Relaxed structures from a DFT study of Ge on Y's site next to N on O's site in Y2O3 (Ia-3)

They can include metastable forms, forms that only their symmetry keeps from distorting, and reference structures, such as a clean host or a free molecule. Many lattices were held, and may come from another functional. Learned potentials proposed many of the starting structures, and made any amorphous part.

A supercell with the defect (1 Ge, 1 N, 47 O and 31 Y atoms), relaxed in HSE06:
80
Lattice="0 10.6089 0 0 0 -10.6089 -10.6089 0 0" pbc="T T T"
Y -5.32 0.033 -10.606
Y -8.014 8.278 -10.594
O -6.818 1.381 -9.564
O -3.81 3.924 -9.562
O -1.503 9.238 -9.571
O -9.11 6.655 -9.532
O -9.542 3.761 -9.269
O -6.337 9.122 -9.275
O -1.026 1.478 -9.245
O -4.248 6.795 -9.237
O -3.942 1.038 -9.126
O -6.69 4.239 -9.149
O -1.37 6.348 -9.122
O -9.227 9.578 -9.084
Y -5.296 2.653 -8.292
Y -10.605 7.961 -8.29
Y -2.986 5.307 -7.954
Y -7.61 10.606 -7.951
Y -2.29 0.004 -7.943
Y -8.289 5.313 -7.947
Y -10.606 2.642 -7.61
Y -5.297 7.955 -7.621
O -9.22 1.043 -6.832
O -1.374 4.263 -6.788
O -6.672 6.355 -6.795
O -3.935 9.578 -6.779
O -4.255 3.813 -6.685
O -1.031 9.129 -6.671
O -6.337 1.486 -6.647
O -9.547 6.845 -6.645
O -1.51 1.383 -6.353
O -9.108 3.954 -6.381
O -3.805 6.688 -6.353
O -6.78 9.22 -6.38
Y -8.011 2.334 -5.317
Y -2.652 2.997 -5.301
Y -10.608 5.326 -5.29
Y -5.304 5.304 -5.311
Y -2.623 8.311 -5.296
Y -5.323 10.572 -5.31
Y -10.555 0.049 -5.231
Y -7.943 7.678 -5.237
O -3.884 1.372 -4.251
O -6.798 3.909 -4.251
O -1.482 6.7 -4.258
O -9.762 1.782 -4.176
O -1.093 3.859 -3.912
O -6.342 6.778 -3.928
O -4.269 9.114 -3.92
N -8.88 9.457 -3.921
O -3.952 4.248 -3.803
O -9.226 6.369 -3.794
O -1.378 9.576 -3.801
O -6.842 0.986 -3.663
Y -5.318 2.665 -2.983
Y -10.569 8.006 -2.935
Y -3.011 0 -2.655
Y -7.619 5.302 -2.659
Y -2.308 5.314 -2.656
Ge -8.048 10.552 -2.721
Y -10.6 2.627 -2.393
Y -5.333 7.951 -2.323
O -6.855 9.669 -1.611
O -1.348 1.035 -1.501
O -8.862 1.08 -1.49
O -9.217 4.178 -1.503
O -3.957 6.371 -1.507
O -4.254 1.502 -1.378
O -6.34 3.83 -1.372
O -1.089 6.743 -1.38
O -1.485 3.91 -1.05
O -6.807 6.703 -1.055
O -9.769 8.85 -1.113
O -3.885 9.239 -1.054
Y -2.624 2.304 -0.003
Y -7.913 2.983 -0.026
Y -5.295 5.318 0
Y -0.003 5.285 -0.012
Y -2.649 7.611 -0.012
Y -10.604 10.524 -0.04

A supercell with the defect (1 Ge, 1 N, 47 O and 31 Y atoms), relaxed in PBEsol:
80
Lattice="0 10.6089 0 0 0 -10.6089 -10.6089 0 0" pbc="T T T"
Y -5.318 0.032 -10.607
Y -8.01 8.282 -10.594
O -6.809 1.382 -9.56
O -3.816 3.922 -9.562
O -1.494 9.236 -9.572
O -9.118 6.659 -9.532
O -9.541 3.77 -9.266
O -6.336 9.125 -9.274
O -1.027 1.476 -9.243
O -6.694 4.237 -9.15
O -4.25 6.79 -9.236
O -3.939 1.038 -9.129
O -1.374 6.349 -9.126
O -9.225 9.577 -9.087
Y -5.297 2.652 -8.295
Y -10.605 7.96 -8.295
Y -2.993 5.307 -7.955
Y -7.605 10.606 -7.951
Y -2.286 0.004 -7.943
Y -8.295 5.312 -7.948
Y -10.607 2.644 -7.607
Y -5.298 7.956 -7.618
O -9.219 1.046 -6.828
O -1.378 4.263 -6.785
O -6.677 6.357 -6.79
O -3.933 9.578 -6.776
O -4.257 3.817 -6.687
O -1.031 9.133 -6.674
O -6.337 1.482 -6.647
O -9.549 6.836 -6.649
O -1.501 1.385 -6.352
O -9.116 3.95 -6.38
O -3.811 6.69 -6.354
O -6.777 9.218 -6.383
Y -8.008 2.331 -5.317
Y -2.654 3 -5.302
Y -5.305 5.304 -5.311
Y -0.001 5.325 -5.291
Y -2.625 8.314 -5.297
Y -5.324 10.572 -5.307
Y -10.556 0.048 -5.235
Y -7.945 7.67 -5.242
O -3.881 1.373 -4.251
O -1.481 6.699 -4.256
O -9.745 1.762 -4.159
O -6.795 3.909 -4.25
O -1.092 3.852 -3.912
O -6.345 6.777 -3.926
O -4.266 9.116 -3.919
N -8.883 9.441 -3.929
O -3.951 4.247 -3.808
O -9.228 6.369 -3.8
O -1.377 9.574 -3.808
O -6.83 0.989 -3.669
Y -5.316 2.665 -2.985
Y -10.572 8.002 -2.942
Y -3.012 0 -2.655
Y -7.618 5.301 -2.659
Y -2.307 5.313 -2.655
Ge -8.059 10.551 -2.72
Y -10.6 2.626 -2.383
Y -5.332 7.952 -2.321
O -6.845 9.666 -1.599
O -1.35 1.036 -1.496
O -8.871 1.097 -1.467
O -9.218 4.179 -1.499
O -3.957 6.372 -1.503
O -4.251 1.499 -1.38
O -6.343 3.831 -1.373
O -1.089 6.748 -1.379
O -1.483 3.912 -1.052
O -6.803 6.702 -1.056
O -9.754 8.864 -1.129
O -3.882 9.238 -1.055
Y -2.625 2.301 -0.003
Y -7.915 2.982 -0.025
Y -5.298 5.317 0
Y -0.004 5.287 -0.012
Y -2.651 7.609 -0.012
Y -10.6 10.529 -0.039

A supercell with the defect (1 Ge, 1 N, 47 O and 31 Y atoms), relaxed in RPBE:
80
Lattice="0 10.6089 0 0 0 -10.6089 -10.6089 0 0" pbc="T T T"
Y -5.317 0.031 -10.607
Y -5.3 5.315 -10.608
Y -8.005 8.278 -10.594
O -6.825 1.373 -9.567
O -3.804 3.926 -9.568
O -1.506 9.244 -9.58
O -9.104 6.653 -9.539
O -9.55 3.75 -9.275
O -6.326 9.11 -9.279
O -1.018 1.489 -9.248
O -4.255 6.802 -9.24
O -3.943 1.03 -9.115
O -6.692 4.239 -9.139
O -1.368 6.343 -9.114
O -9.227 9.585 -9.076
Y -5.299 2.651 -8.289
Y -10.604 7.962 -8.291
Y -2.986 5.306 -7.955
Y -7.609 10.605 -7.95
Y -2.291 0.004 -7.944
Y -8.287 5.31 -7.949
Y -10.606 2.642 -7.611
Y -5.298 7.955 -7.623
O -9.222 1.036 -6.837
O -1.372 4.268 -6.798
O -6.672 6.349 -6.805
O -3.937 9.585 -6.789
O -4.263 3.805 -6.682
O -1.022 9.121 -6.669
O -6.329 1.495 -6.642
O -9.555 6.853 -6.641
O -9.102 3.955 -6.374
O -6.791 9.222 -6.376
O -1.512 1.377 -6.343
O -3.798 6.686 -6.347
Y -8.003 2.334 -5.316
Y -2.654 2.991 -5.302
Y -5.306 5.305 -5.311
Y -0.001 5.325 -5.292
Y -2.626 8.309 -5.298
Y -5.324 10.573 -5.305
Y -10.55 0.038 -5.234
Y -7.95 7.681 -5.238
O -3.868 1.369 -4.257
O -6.807 3.914 -4.257
O -1.493 6.695 -4.264
O -9.742 1.761 -4.154
O -1.089 3.844 -3.915
O -6.339 6.79 -3.931
O -4.273 9.104 -3.922
N -8.879 9.44 -3.939
O -3.956 4.255 -3.795
O -9.234 6.361 -3.786
O -1.373 9.58 -3.796
O -6.822 0.987 -3.664
Y -5.316 2.665 -2.98
Y -10.572 8.004 -2.938
Y -3.004 0 -2.654
Y -7.624 5.301 -2.658
Y -2.314 5.314 -2.656
Ge -8.061 10.548 -2.72
Y -10.603 2.627 -2.387
Y -5.333 7.952 -2.324
O -6.835 9.664 -1.603
O -1.345 1.03 -1.507
O -9.224 4.186 -1.512
O -3.962 6.365 -1.515
O -8.861 1.103 -1.447
O -4.257 1.512 -1.375
O -6.338 3.817 -1.368
O -1.083 6.76 -1.379
O -9.751 8.868 -1.131
O -1.497 3.917 -1.045
O -6.817 6.696 -1.049
O -3.868 9.242 -1.048
Y -2.626 2.307 -0.001
Y -7.924 2.966 -0.032
Y -0.003 5.287 -0.013
Y -2.65 7.617 -0.012
Y -10.592 10.541 -0.039

A supercell with the defect (1 Ge, 1 N, 47 O and 31 Y atoms), relaxed in r2SCAN:
80
Lattice="0 10.6089 0 0 0 -10.6089 -10.6089 0 0" pbc="T T T"
Y -8.008 8.279 -10.594
O -6.819 1.378 -9.564
O -3.808 3.924 -9.563
O -1.502 9.24 -9.574
O -9.108 6.655 -9.536
O -9.544 3.76 -9.272
O -6.332 9.117 -9.276
O -1.021 1.48 -9.246
O -4.25 6.798 -9.238
O -3.941 1.036 -9.122
O -6.691 4.238 -9.146
O -1.369 6.347 -9.122
O -9.225 9.58 -9.082
Y -5.298 2.652 -8.289
Y -10.604 7.961 -8.291
Y -2.984 5.307 -7.956
Y -7.61 10.605 -7.95
Y -2.292 0.003 -7.944
Y -8.287 5.31 -7.949
Y -10.605 2.642 -7.612
Y -5.297 7.956 -7.623
O -9.22 1.042 -6.832
O -1.373 4.264 -6.792
O -6.674 6.355 -6.797
O -3.935 9.581 -6.78
O -4.258 3.812 -6.686
O -1.024 9.126 -6.67
O -6.333 1.488 -6.644
O -9.549 6.844 -6.646
O -9.107 3.952 -6.379
O -3.802 6.689 -6.352
O -6.786 9.219 -6.38
O -1.507 1.38 -6.349
Y -8.005 2.334 -5.316
Y -2.655 2.992 -5.301
Y -5.305 5.304 -5.311
Y 0 5.324 -5.292
Y -2.625 8.31 -5.297
Y -5.327 10.572 -5.303
Y -10.553 0.043 -5.235
Y -7.946 7.678 -5.239
O -3.879 1.372 -4.252
O -6.801 3.909 -4.254
O -1.487 6.699 -4.26
O -9.746 1.766 -4.16
O -1.093 3.85 -3.914
O -6.342 6.78 -3.928
O -4.271 9.112 -3.919
N -8.872 9.449 -3.921
O -3.955 4.249 -3.802
O -9.231 6.365 -3.793
O -1.376 9.579 -3.801
O -6.833 0.984 -3.657
Y -5.319 2.664 -2.98
Y -10.572 8.003 -2.936
Y -3.006 0 -2.654
Y -7.623 5.301 -2.659
Y -2.315 5.314 -2.657
Ge -8.052 10.552 -2.716
Y -10.602 2.626 -2.39
Y -5.337 7.954 -2.324
O -6.847 9.674 -1.603
O -1.346 1.033 -1.502
O -8.861 1.089 -1.468
O -9.22 4.18 -1.507
O -3.961 6.371 -1.51
O -4.255 1.506 -1.377
O -6.341 3.826 -1.371
O -1.087 6.751 -1.381
O -1.491 3.912 -1.051
O -6.811 6.702 -1.055
O -9.757 8.861 -1.123
O -3.88 9.24 -1.052
Y -5.32 0.032 0
Y -2.626 2.306 -0.001
Y -7.921 2.97 -0.032
Y -5.299 5.317 0.001
Y -0.002 5.287 -0.014
Y -2.65 7.616 -0.013
Y -10.595 10.536 -0.04
